Relaxed structures from a DFT study of an O vacancy holding one H in amorphous In-Ga oxide (In:Ga = 3:1)

They can include metastable forms and reference structures, such as a clean host or a free molecule. Learned potentials proposed many of the starting structures, and made any amorphous part.

A periodic cell (Ga18HIn54O107, charge +1), relaxed in HSE06:
180
Lattice="13.3577 0 0 0 13.3577 0 0 0 13.3577" pbc="T T T"
O 2.144 13.309 0.027
O 8.821 2.111 0.063
Ga 11.64 10.35 0.108
In 8.198 6.69 0.151
In 1.009 8.738 0.214
In 13.327 4.693 0.328
O 11.552 8.531 0.457
O 8.193 8.711 0.518
O 11.611 5.889 0.62
O 2.744 10.068 0.617
O 0.052 10.512 0.579
O 6.258 6.193 0.786
Ga 11.432 13.266 0.822
O 3.565 2.454 0.88
O 11.782 3.123 0.851
O 10.62 11.59 0.957
In 10.105 4.417 1.063
Ga 4.344 9.291 1.206
O 13.159 0.127 1.333
In 1.355 1.649 1.366
O 6.581 3.03 1.498
In 1.297 11.942 1.456
In 6.514 11.968 1.595
In 2.726 6.159 1.671
O 4.857 13.158 1.699
O 1.228 7.659 1.925
In 8.271 1.887 2.02
Ga 4.853 3.108 2.045
O 1.297 4.732 1.974
O 9.357 6.248 2.033
O 4.065 7.707 2.104
O 10.401 0.607 2.224
Ga 8.334 9.077 2.248
O 5.49 10.264 2.201
In 11.343 7.184 2.289
O 7.731 0.04 2.601
O 4.289 4.855 2.62
O 9.541 3.33 2.777
In 5.694 6.57 2.776
O 8.013 10.791 2.78
O 2.166 0.276 2.856
In 11.495 2.279 2.874
In 9.659 12.112 2.981
O 0.19 2.369 3.135
O 9.812 8.538 3.217
O 0.862 10.909 3.307
O 7.109 8.093 3.362
O 12.062 5.354 3.466
In 0.906 8.851 3.503
In 4.158 0.303 3.596
O 4.595 2.324 3.681
In 0.578 4.344 3.912
O 11.143 11.003 3.85
O 12.385 8.053 3.952
In 8.711 6.859 4.117
In 6.307 10.242 4.149
Ga 12.833 11.448 4.405
O 5.765 12.469 4.405
Ga 7.277 0.163 4.456
O 7.7 5.153 4.506
O 12.807 13.234 4.539
In 1.23 0.989 4.636
In 3.697 4.245 4.582
O 7.519 1.992 4.695
O 4.988 6.513 4.81
O 4.377 9.947 4.822
O 10.797 2.313 4.857
O 2.049 2.987 4.925
O 8.738 12.551 4.934
In 9.084 3.58 4.971
O 2.094 5.688 4.98
In 10.893 9.255 4.981
O 1.937 8.567 5.164
In 11.986 6.191 5.356
O 3.122 13.312 5.539
O 10.235 7.291 5.591
In 3.907 8.073 5.633
O 7.505 10.102 5.837
O 12.778 10.284 5.904
In 11.64 0.82 5.985
O 5.071 3.907 6.025
O 13.137 4.496 6.016
Ga 6.405 2.662 6.055
In 3.885 11.377 6.132
O 10.329 4.796 6.328
In 6.238 5.627 6.326
Ga 8.865 11.428 6.393
O 0.337 1.418 6.541
O 7.666 7.111 6.598
Ga 1.605 6.31 6.683
O 10.086 10.073 6.708
O 5.834 1.099 6.759
O 7.627 3.851 6.847
In 1.384 3.195 6.948
O 13.253 7.222 6.911
In 0.974 9.207 6.91
O 10.547 12.663 6.895
Ga 7.093 8.828 7.113
O 5.257 8.737 7.175
O 2.257 10.787 7.304
In 3.837 0.768 7.429
In 9.368 6.278 7.447
O 2.613 7.733 7.45
In 11.733 3.797 7.498
O 5.028 12.214 7.624
O 11.132 1.862 7.762
In 11.622 11.046 7.812
O 3.135 2.586 7.861
O 1.926 5.018 7.928
O 4.974 6.023 8.028
O 7.999 12.054 7.96
O 13.234 12.438 8.027
Ga 6.758 0.106 8.053
O 8.121 1.407 8.295
In 9.761 0.267 8.606
Ga 1.515 11.861 8.584
O 0.055 3.101 8.66
In 3.921 4.365 8.706
O 10.213 7.648 8.723
In 12.995 1.037 8.825
In 12.232 7.489 8.848
In 4.302 7.911 8.846
O 7.796 9.003 8.771
O 13.015 9.565 8.765
In 7.768 3.391 8.952
O 11.932 5.364 9.006
O 2.793 13.132 9.01
O 5.676 3.303 9.125
O 8.976 5.089 9.244
O 10.123 11.365 9.445
Ga 8.389 10.588 9.559
In 4.78 11.682 9.625
O 5.918 0.225 9.736
O 11.391 0.236 9.834
In 0.586 4.706 9.842
O 3.987 9.783 9.804
In 8.843 7.712 10.324
O 6.735 11.075 10.418
O 1.192 11.485 10.38
O 2.674 4.382 10.516
O 0.484 1.198 10.748
In 5.475 2.084 10.732
In 10.593 4.797 10.683
O 4.079 7.07 10.748
Ga 0.018 10.085 10.679
O 7.762 2.591 10.949
O 12.51 8.166 10.92
O 10.62 2.766 11.009
Ga 10.838 12.368 11.047
H 0.036 7.787 11.071
O 9.049 13.289 11.086
In 2.115 0.015 11.153
In 2.132 6.53 11.242
O 8.827 9.602 11.155
O 3.55 1.642 11.498
O 1.491 9.072 11.546
In 7.072 12.827 11.54
O 12.653 4.367 11.577
O 10.297 6.665 11.583
O 7.186 7.26 11.636
O 11.882 10.89 11.648
O 3.908 12.1 11.572
Ga 9.34 1.675 11.716
In 3.379 10.052 11.788
In 12.487 2.203 11.988
O 5.323 4.073 12.073
In 5.272 6.275 12.261
In 7.047 9.566 12.258
In 3.108 3.538 12.411
O 11.234 0.469 12.462
O 6.088 1.026 12.502
Ga 11.803 7.164 12.558
O 0.385 6.776 12.763
O 5.028 9.092 12.815
In 7.154 3.405 12.868
O 8.738 4.794 12.915
O 3.165 5.728 13.013
O 1.044 2.92 13.09
O 7.127 11.503 13.11
In 4.193 0.495 13.259

A periodic cell (Ga18HIn54O107, charge +1), relaxed in r2SCAN:
180
Lattice="13.3577 0 0 0 13.3577 0 0 0 13.3577" pbc="T T T"
Ga 11.703 10.43 0.047
O 2.177 0.004 0.065
O 8.762 2.308 0.069
In 13.227 4.46 0.121
In 1.013 9.025 0.333
O 0.143 10.853 0.271
O 11.956 8.59 0.376
O 11.725 5.964 0.455
O 8.311 8.778 0.455
O 6.489 6.013 0.702
O 2.837 10.178 0.764
Ga 11.506 13.269 0.878
O 11.723 3.149 0.994
O 10.672 11.58 0.993
O 3.598 2.446 1.104
In 10.127 4.46 1.086
Ga 4.377 9.192 1.257
In 1.33 1.703 1.372
O 13.193 0.132 1.473
In 1.402 11.988 1.544
O 6.547 3.064 1.608
In 6.533 11.924 1.59
O 1.274 4.531 1.678
O 1.099 7.602 1.744
O 4.856 13.092 1.742
In 2.664 6.078 1.836
O 9.448 6.296 1.927
In 8.253 1.906 2.039
O 4.169 7.569 2.071
O 10.389 0.629 2.209
In 11.526 7.191 2.203
Ga 8.412 9.078 2.212
O 5.532 10.204 2.183
Ga 4.867 3.076 2.329
O 7.753 0.004 2.535
O 4.347 4.816 2.771
In 5.864 6.405 2.784
O 8.057 10.775 2.768
O 2.225 0.29 2.885
In 11.456 2.301 2.917
O 9.478 3.397 2.853
In 9.703 12.096 2.959
O 0.174 2.327 3.191
O 9.93 8.53 3.151
O 0.892 10.668 3.204
O 7.176 8.103 3.303
O 12.034 5.41 3.409
In 1.142 8.526 3.571
In 4.2 0.194 3.659
In 0.544 4.371 3.663
O 11.212 11.014 3.84
O 4.928 2.137 3.939
O 1.891 6.059 3.931
O 12.5 8.057 3.989
In 8.814 6.853 4.051
In 6.303 10.136 4.124
O 7.392 5.358 4.183
Ga 12.954 11.343 4.348
Ga 7.311 0.098 4.386
O 5.817 12.384 4.438
In 1.305 1.06 4.644
O 7.549 1.932 4.566
O 12.98 13.129 4.618
O 2.09 3.219 4.826
In 3.426 4.911 4.788
O 4.361 9.914 4.843
O 10.783 2.248 4.88
O 4.842 6.613 4.864
O 8.815 12.586 4.901
In 9.029 3.46 5.03
In 10.922 9.273 4.974
In 12.247 6.33 5.33
O 1.976 8.608 5.354
Ga 6.056 2.619 5.557
O 10.352 7.24 5.551
O 3.112 13.322 5.577
O 7.524 10.151 5.793
In 11.71 0.773 5.936
In 3.882 8.116 5.905
O 12.771 10.281 5.919
O 4.895 4.027 5.994
O 13.062 4.52 5.957
In 6.337 5.68 6.125
In 3.912 11.36 6.175
O 10.151 4.705 6.372
O 7.742 7.215 6.434
Ga 8.848 11.495 6.382
O 0.418 1.505 6.531
O 7.452 3.816 6.541
O 5.748 1.241 6.74
O 10.055 10.12 6.684
In 1.362 3.395 6.84
O 10.531 12.742 6.924
O 2.466 5.233 7.027
In 0.926 9.24 7.012
Ga 7.127 8.887 7.063
O 13.261 7.261 7.182
O 5.281 8.939 7.262
In 9.405 6.355 7.401
O 2.278 10.8 7.385
In 3.778 0.814 7.481
In 11.69 3.887 7.51
O 5.007 12.313 7.631
O 11.261 1.877 7.735
In 11.601 11.114 7.757
O 5.198 6.202 7.901
O 2.616 7.929 7.875
O 7.926 12.131 7.91
Ga 6.731 0.244 8.013
O 2.986 2.621 7.975
In 4.183 4.386 8.076
Ga 1.503 6.451 8.073
O 13.277 12.447 8.077
O 8.141 1.505 8.274
In 9.838 0.447 8.647
In 13.162 1.115 8.646
O 0.108 3.315 8.605
O 10.159 7.806 8.635
O 7.756 9.107 8.741
O 12.883 9.688 8.738
Ga 1.51 11.794 8.718
In 7.671 3.487 8.765
In 12.132 7.572 9.023
In 4.503 7.995 8.975
O 5.624 3.347 9.055
O 11.685 5.406 9.13
O 2.793 13.088 9.122
O 8.771 5.232 9.18
O 10.062 11.587 9.414
Ga 8.335 10.74 9.493
In 4.743 11.769 9.626
O 5.879 0.362 9.714
O 11.507 0.381 9.928
O 4.119 9.812 9.956
In 0.247 4.812 10.098
H 2.334 3.321 10.217
In 8.821 7.844 10.235
O 6.692 11.152 10.378
O 1.207 11.262 10.499
O 0.607 1.259 10.57
O 2.315 4.206 10.628
O 4.108 6.822 10.647
Ga 13.108 10.117 10.617
O 10.244 2.703 10.661
In 5.441 2.246 10.784
In 10.237 4.796 10.783
O 12.581 8.341 10.937
O 7.534 2.867 10.962
O 8.949 0.074 11.083
O 8.825 9.74 11.082
Ga 10.724 12.467 11.061
In 2.144 0.073 11.245
In 2.214 6.757 11.441
In 12.174 1.91 11.47
O 12.287 3.998 11.545
O 10.288 6.814 11.535
In 6.966 12.873 11.53
O 3.545 1.751 11.58
O 7.192 7.369 11.587
O 11.697 10.942 11.593
O 3.952 12.168 11.636
Ga 8.968 1.859 11.653
O 1.858 8.757 11.84
In 3.442 10.13 11.903
O 0.315 6.144 12.018
O 5.21 4.137 12.128
In 7.056 9.59 12.217
Ga 11.966 7.216 12.35
In 5.269 6.41 12.352
O 11.241 0.367 12.505
O 6.103 1.092 12.549
In 3.094 3.613 12.643
O 8.895 4.845 12.738
O 5.044 8.919 12.845
O 1.107 2.803 12.982
In 7.058 3.692 13.026
O 3.197 5.799 13.101
O 7.067 11.5 13.069
In 8.391 6.779 13.349
In 4.23 0.587 13.351

A periodic cell (Ga18HIn54O107, charge +1), relaxed in HSE06:
180
Lattice="13.3577 0 0 0 13.3577 0 0 0 13.3577" pbc="T T T"
In 4.233 0.617 0.011
In 8.339 6.77 0.043
Ga 11.712 10.418 0.031
O 2.206 0.001 0.057
O 8.743 2.29 0.072
In 13.221 4.458 0.119
In 1.038 9.039 0.325
O 0.146 10.842 0.267
O 11.963 8.583 0.36
O 11.722 5.969 0.464
O 8.313 8.768 0.475
O 6.446 6.066 0.725
O 2.841 10.207 0.762
Ga 11.529 13.249 0.868
O 11.709 3.177 1.014
O 10.694 11.569 0.985
O 3.619 2.46 1.111
In 10.126 4.48 1.117
Ga 4.381 9.227 1.263
In 1.332 1.671 1.367
O 13.22 0.109 1.457
In 1.42 11.975 1.522
O 6.55 3.08 1.597
In 6.541 11.94 1.591
O 1.256 4.6 1.661
O 4.881 13.121 1.739
O 1.137 7.655 1.76
In 2.664 6.109 1.851
In 8.244 1.931 2.04
O 9.448 6.298 1.957
O 4.163 7.603 2.078
O 10.431 0.609 2.206
In 11.512 7.186 2.205
Ga 8.404 9.098 2.228
O 5.515 10.247 2.21
Ga 4.878 3.108 2.336
O 7.777 0.026 2.514
O 4.339 4.834 2.784
In 5.835 6.447 2.805
O 8.062 10.802 2.752
O 2.24 0.299 2.884
In 11.461 2.288 2.907
O 9.477 3.386 2.878
In 9.72 12.096 2.946
O 0.18 2.334 3.166
O 9.919 8.531 3.157
O 0.891 10.687 3.197
O 7.165 8.147 3.314
O 12.05 5.414 3.412
In 4.215 0.214 3.648
In 0.553 4.379 3.632
In 1.113 8.566 3.575
O 11.216 11.009 3.828
O 4.953 2.144 3.929
O 1.888 6.045 3.933
O 12.488 8.049 3.981
In 8.787 6.868 4.054
In 6.285 10.172 4.138
O 7.312 5.442 4.157
Ga 12.949 11.353 4.336
Ga 7.334 0.094 4.36
O 5.831 12.408 4.407
In 1.31 1.075 4.629
O 7.563 1.917 4.586
O 13.003 13.132 4.624
O 2.072 3.225 4.821
In 3.414 4.916 4.793
O 10.807 2.209 4.866
O 4.796 6.627 4.893
O 4.362 9.947 4.893
O 8.816 12.56 4.883
In 10.922 9.267 4.957
In 9.071 3.389 5.074
In 12.231 6.317 5.321
O 1.962 8.626 5.346
O 10.34 7.221 5.537
Ga 6.065 2.615 5.557
O 3.117 13.34 5.565
O 7.503 10.132 5.799
In 11.75 0.772 5.945
In 3.863 8.143 5.908
O 12.766 10.278 5.897
O 4.899 4.027 5.972
O 13.056 4.535 5.984
In 6.316 5.69 6.114
In 3.83 11.385 6.179
O 10.156 4.677 6.382
Ga 8.816 11.475 6.363
O 0.434 1.501 6.527
O 7.454 3.817 6.512
O 7.74 7.189 6.462
O 10.057 10.131 6.648
O 5.744 1.25 6.758
In 1.36 3.392 6.836
O 10.545 12.753 6.903
O 2.468 5.213 7.03
In 0.897 9.227 7.003
Ga 7.127 8.866 7.075
O 13.252 7.261 7.188
O 5.291 8.867 7.275
In 9.393 6.317 7.4
O 2.223 10.796 7.38
In 3.776 0.807 7.484
In 11.708 3.89 7.522
O 4.957 12.303 7.624
O 11.277 1.884 7.726
In 11.589 11.12 7.721
O 2.997 2.617 7.948
O 5.212 6.155 7.926
O 2.612 7.914 7.86
O 7.917 12.147 7.879
Ga 6.739 0.259 8.017
In 4.202 4.354 8.041
Ga 1.499 6.437 8.058
O 13.247 12.458 8.082
O 8.157 1.506 8.288
In 9.85 0.438 8.607
O 0.125 3.299 8.611
O 10.146 7.743 8.649
In 13.162 1.117 8.654
O 7.793 9.114 8.734
O 12.824 9.683 8.707
Ga 1.478 11.796 8.721
In 7.659 3.475 8.761
In 12.12 7.554 9.02
In 4.484 7.954 8.973
O 5.626 3.335 9.065
O 11.698 5.386 9.129
O 2.755 13.097 9.104
O 8.792 5.168 9.162
O 10.043 11.605 9.402
Ga 8.334 10.742 9.495
In 4.753 11.745 9.609
O 5.875 0.354 9.702
O 11.476 0.405 9.921
O 4.147 9.788 9.941
In 0.262 4.81 10.092
H 2.368 3.354 10.246
In 8.837 7.857 10.26
O 6.7 11.167 10.365
O 1.174 11.221 10.472
O 0.588 1.211 10.584
Ga 13.058 10.119 10.576
O 10.251 2.722 10.719
O 2.306 4.218 10.685
O 4.113 6.829 10.676
In 5.445 2.231 10.782
In 10.254 4.794 10.767
O 12.594 8.336 10.916
O 7.532 2.848 10.967
O 8.945 0.064 11.125
O 8.812 9.742 11.09
Ga 10.713 12.482 11.055
In 2.171 0.086 11.233
In 12.17 1.906 11.462
O 12.327 3.979 11.538
In 2.226 6.731 11.476
O 10.323 6.785 11.5
In 6.967 12.862 11.529
O 3.553 1.764 11.587
O 7.212 7.364 11.605
O 11.676 10.944 11.58
O 3.924 12.144 11.583
Ga 8.966 1.849 11.66
O 1.916 8.721 11.878
In 3.469 10.11 11.88
O 0.317 6.146 12.024
O 5.23 4.132 12.142
In 7.072 9.587 12.247
In 5.276 6.37 12.349
Ga 11.98 7.209 12.344
O 11.27 0.362 12.501
O 6.086 1.069 12.527
In 3.1 3.614 12.673
O 8.876 4.857 12.795
O 5.064 8.978 12.861
O 1.127 2.811 13.027
In 7.072 3.666 13.013
O 3.215 5.786 13.122
O 7.048 11.5 13.07

A periodic cell (Ga18HIn54O107, charge +1), relaxed in r2SCAN:
180
Lattice="13.3577 0 0 0 13.3577 0 0 0 13.3577" pbc="T T T"
O 2.118 0.017 0.015
O 8.788 2.017 0.037
In 8.344 6.705 0.018
Ga 11.668 10.347 0.115
In 1.077 8.758 0.256
In 13.34 4.709 0.353
O 11.673 8.519 0.424
O 11.633 5.914 0.548
O 8.232 8.734 0.459
O 0.083 10.534 0.572
O 6.394 6.189 0.736
O 2.75 10.277 0.727
Ga 11.411 13.241 0.827
O 3.559 2.455 0.903
O 11.781 3.091 0.856
O 10.618 11.561 0.982
In 10.142 4.434 1.067
Ga 4.305 9.333 1.225
O 13.14 0.139 1.321
In 1.351 1.667 1.383
O 6.596 3.053 1.478
In 1.347 11.948 1.466
In 6.503 11.996 1.587
In 2.732 6.242 1.687
O 4.859 13.216 1.699
In 8.277 1.887 2.026
Ga 4.868 3.124 2.041
O 1.352 4.734 1.993
O 9.395 6.256 1.962
O 1.073 7.614 1.981
O 10.371 0.614 2.219
In 11.449 7.209 2.228
O 4.077 7.77 2.198
Ga 8.368 9.093 2.191
O 5.514 10.276 2.178
O 7.712 0.044 2.624
O 4.327 4.876 2.609
In 5.744 6.571 2.706
O 9.543 3.348 2.776
O 8.021 10.789 2.772
O 2.166 0.283 2.858
In 11.502 2.256 2.885
In 9.643 12.12 2.992
O 9.864 8.547 3.142
O 0.199 2.38 3.157
O 7.144 8.101 3.325
O 0.862 10.944 3.343
O 12.065 5.342 3.447
In 0.895 8.886 3.533
In 4.16 0.325 3.61
O 4.629 2.365 3.712
In 0.588 4.356 3.927
O 11.13 11.015 3.862
In 8.766 6.851 4.013
O 12.386 8.039 4.002
In 6.311 10.203 4.119
Ga 12.815 11.475 4.42
O 5.74 12.455 4.423
Ga 7.247 0.164 4.472
O 7.687 5.175 4.453
O 12.757 13.269 4.507
In 1.222 0.976 4.649
In 3.704 4.29 4.56
O 7.484 2.007 4.679
O 4.981 6.482 4.764
O 4.358 9.901 4.76
O 10.781 2.319 4.862
O 2.07 2.991 4.951
In 9.073 3.575 4.97
O 2.097 5.707 5.038
In 10.874 9.255 4.97
O 8.727 12.58 4.955
O 1.933 8.563 5.191
In 11.992 6.203 5.356
O 3.091 13.283 5.533
O 10.208 7.282 5.56
In 3.895 8.033 5.635
O 7.484 10.132 5.834
O 12.766 10.292 5.903
In 11.613 0.829 6.003
Ga 6.365 2.662 6.042
O 4.996 3.926 6.132
O 13.127 4.499 6.057
In 3.908 11.318 6.114
In 6.31 5.652 6.21
O 10.328 4.806 6.328
Ga 8.864 11.432 6.394
O 0.328 1.395 6.551
O 7.657 7.174 6.581
O 5.766 1.103 6.721
O 10.058 10.051 6.707
O 7.618 3.862 6.786
Ga 1.572 6.291 6.752
In 0.962 9.203 6.928
O 10.531 12.652 6.905
In 1.346 3.195 6.96
O 13.233 7.206 6.961
Ga 7.052 8.869 7.112
O 5.202 8.844 7.171
O 2.28 10.77 7.328
In 3.775 0.722 7.424
In 9.343 6.304 7.419
O 2.587 7.717 7.503
In 11.672 3.837 7.582
O 5.027 12.211 7.609
O 11.082 1.869 7.788
In 11.62 11.026 7.805
O 3.079 2.54 7.945
O 5.033 6.136 7.899
Ga 6.703 0.089 8.013
O 1.961 4.995 7.997
O 7.97 12.037 7.974
O 13.248 12.416 8.016
O 8.088 1.381 8.173
In 4.068 4.364 8.263
In 9.727 0.259 8.627
O 0.01 3.051 8.642
Ga 1.493 11.785 8.639
O 10.179 7.665 8.692
O 13.037 9.574 8.724
In 12.967 0.991 8.834
O 7.74 9.04 8.779
In 7.819 3.342 8.909
In 12.198 7.533 8.924
In 4.298 7.95 8.863
O 5.706 3.35 9.032
O 2.775 13.084 9.046
O 12.043 5.402 9.123
O 9.081 4.993 9.182
O 10.113 11.312 9.406
Ga 8.318 10.655 9.528
In 4.714 11.712 9.624
O 5.859 0.277 9.695
O 11.382 0.174 9.846
O 3.942 9.802 9.841
In 0.446 4.503 9.991
In 8.87 7.833 10.311
O 6.663 11.119 10.41
O 1.14 11.432 10.434
In 5.411 2.157 10.666
O 4.131 7.008 10.725
Ga 13.346 9.924 10.698
O 0.452 1.264 10.759
O 2.237 4.795 10.847
O 7.783 2.521 10.889
In 10.424 4.772 10.875
O 12.442 8.204 10.878
O 10.608 2.704 10.961
Ga 10.799 12.259 11.007
O 9.017 13.232 10.988
In 2.056 0.03 11.168
O 8.793 9.715 11.151
O 3.475 1.748 11.446
O 1.526 9.027 11.524
In 7.016 12.89 11.51
O 7.21 7.276 11.58
O 3.891 12.172 11.599
Ga 9.385 1.576 11.714
O 12.509 4.349 11.66
O 10.215 6.739 11.653
In 2.301 6.77 11.683
O 11.867 10.874 11.668
In 3.338 10.121 11.838
O 5.366 4.034 11.967
In 12.427 2.171 12.073
In 5.378 6.207 12.225
In 7.018 9.63 12.265
Ga 11.912 7.224 12.411
O 11.134 0.455 12.47
O 6.041 1.106 12.464
In 3.056 3.579 12.45
O 0.442 6.662 12.709
In 7.174 3.327 12.817
O 8.84 4.72 12.791
O 5.014 9.193 12.834
O 1.009 2.925 13.101
O 7.157 11.583 13.098
In 4.17 0.536 13.243
O 3.405 5.571 13.167
H 2.801 7.86 13.281

A periodic cell (Ga18HIn54O107, charge +1), relaxed in HSE06:
180
Lattice="13.3577 0 0 0 13.3577 0 0 0 13.3577" pbc="T T T"
O 2.126 0.01 0.008
O 8.767 2.006 0.027
In 8.287 6.697 0.069
Ga 11.668 10.342 0.098
In 1.1 8.77 0.245
In 13.337 4.712 0.352
O 11.647 8.519 0.415
O 8.212 8.722 0.483
O 0.086 10.526 0.537
O 11.642 5.92 0.56
O 2.754 10.286 0.718
O 6.341 6.218 0.755
Ga 11.425 13.234 0.826
O 3.56 2.46 0.897
O 11.772 3.11 0.862
O 10.637 11.558 0.98
In 10.147 4.453 1.073
Ga 4.309 9.358 1.225
O 13.156 0.114 1.318
In 1.338 1.643 1.38
In 1.342 11.931 1.445
O 6.586 3.044 1.469
In 6.499 12.002 1.597
In 2.731 6.244 1.68
O 4.855 13.212 1.688
In 8.276 1.898 2.002
Ga 4.862 3.139 2.035
O 1.333 4.768 1.994
O 9.405 6.263 1.981
O 1.119 7.651 1.969
O 10.395 0.602 2.22
In 11.435 7.222 2.223
O 4.06 7.785 2.176
Ga 8.353 9.096 2.214
O 5.505 10.291 2.209
O 7.729 0.059 2.605
O 4.321 4.886 2.63
In 5.707 6.615 2.718
O 9.541 3.34 2.765
O 8.016 10.799 2.772
O 2.167 0.286 2.858
In 11.489 2.262 2.878
In 9.65 12.115 2.981
O 0.183 2.38 3.141
O 9.855 8.55 3.151
O 7.149 8.088 3.331
O 0.846 10.921 3.313
O 12.08 5.356 3.463
In 0.902 8.873 3.542
In 4.159 0.33 3.595
O 4.612 2.362 3.691
In 0.584 4.354 3.916
O 11.124 11.012 3.86
In 8.773 6.849 4.014
O 12.386 8.045 3.979
In 6.303 10.252 4.144
Ga 7.27 0.174 4.449
Ga 12.815 11.461 4.401
O 5.756 12.487 4.392
O 7.739 5.173 4.498
O 12.775 13.249 4.523
In 1.215 0.981 4.63
In 3.693 4.266 4.556
O 7.49 2.004 4.704
O 5.001 6.522 4.775
O 4.375 9.922 4.82
O 10.773 2.303 4.852
O 2.053 2.993 4.927
O 8.722 12.558 4.937
In 9.081 3.565 4.977
O 2.106 5.687 5.049
In 10.878 9.252 4.96
O 1.945 8.573 5.195
In 11.995 6.204 5.356
O 3.098 13.285 5.526
O 10.218 7.278 5.555
In 3.905 8.047 5.661
O 7.478 10.114 5.841
O 12.768 10.282 5.887
In 11.631 0.829 5.995
Ga 6.375 2.656 6.064
O 5.013 3.93 6.099
O 13.131 4.502 6.053
In 3.843 11.332 6.133
In 6.313 5.655 6.207
O 10.341 4.799 6.333
Ga 8.848 11.425 6.385
O 0.331 1.407 6.521
O 7.662 7.151 6.623
O 10.067 10.067 6.685
O 5.766 1.109 6.758
O 7.609 3.856 6.809
Ga 1.581 6.279 6.756
In 1.348 3.189 6.94
In 0.946 9.188 6.923
O 10.532 12.665 6.89
O 13.24 7.196 6.965
Ga 7.06 8.853 7.128
O 5.218 8.797 7.2
O 2.232 10.77 7.331
In 3.773 0.71 7.426
In 9.345 6.276 7.42
O 2.592 7.71 7.501
In 11.696 3.831 7.56
O 4.986 12.205 7.617
O 11.105 1.873 7.772
In 11.61 11.034 7.786
O 3.094 2.541 7.88
O 5.03 6.109 7.9
Ga 6.71 0.101 8.033
O 1.971 4.976 7.992
O 7.961 12.047 7.955
O 13.212 12.438 8.022
O 8.098 1.382 8.211
In 4.085 4.338 8.225
In 9.733 0.253 8.6
O 0.025 3.042 8.631
Ga 1.46 11.805 8.631
O 10.171 7.613 8.714
O 13.008 9.571 8.705
O 7.77 9.041 8.781
In 12.947 0.999 8.85
In 7.806 3.341 8.924
In 12.186 7.535 8.927
In 4.295 7.921 8.871
O 2.731 13.108 9.027
O 5.697 3.342 9.058
O 12.071 5.393 9.113
O 9.105 4.952 9.166
O 10.102 11.339 9.4
Ga 8.328 10.649 9.537
In 4.733 11.695 9.625
O 5.856 0.269 9.702
O 3.975 9.785 9.841
O 11.348 0.213 9.851
In 0.47 4.486 9.972
In 8.873 7.818 10.336
O 6.684 11.132 10.413
O 1.109 11.44 10.414
In 5.409 2.147 10.681
O 4.13 7.002 10.74
Ga 13.341 9.928 10.692
O 0.443 1.254 10.767
In 10.499 4.783 10.803
O 7.775 2.529 10.899
O 2.219 4.8 10.874
O 12.458 8.204 10.87
O 10.609 2.732 11.003
Ga 10.797 12.287 11.01
O 9.019 13.238 11.028
In 2.055 0.028 11.156
O 8.785 9.696 11.158
O 3.471 1.756 11.451
O 1.532 9.044 11.521
In 7.026 12.887 11.521
O 12.546 4.339 11.643
O 10.256 6.7 11.616
O 7.221 7.249 11.598
O 3.862 12.159 11.562
Ga 9.373 1.595 11.705
In 2.305 6.763 11.702
O 11.848 10.879 11.654
In 3.352 10.109 11.823
O 5.377 4.032 11.978
In 12.429 2.178 12.077
In 5.375 6.183 12.221
In 7.034 9.64 12.288
Ga 11.919 7.227 12.411
O 11.163 0.462 12.477
O 6.02 1.082 12.452
In 3.038 3.572 12.458
O 0.445 6.672 12.716
In 7.178 3.337 12.82
O 5.03 9.245 12.842
O 8.796 4.741 12.868
O 1 2.92 13.127
O 7.143 11.587 13.111
In 4.161 0.546 13.247
O 3.401 5.556 13.175
H 2.832 7.874 13.247
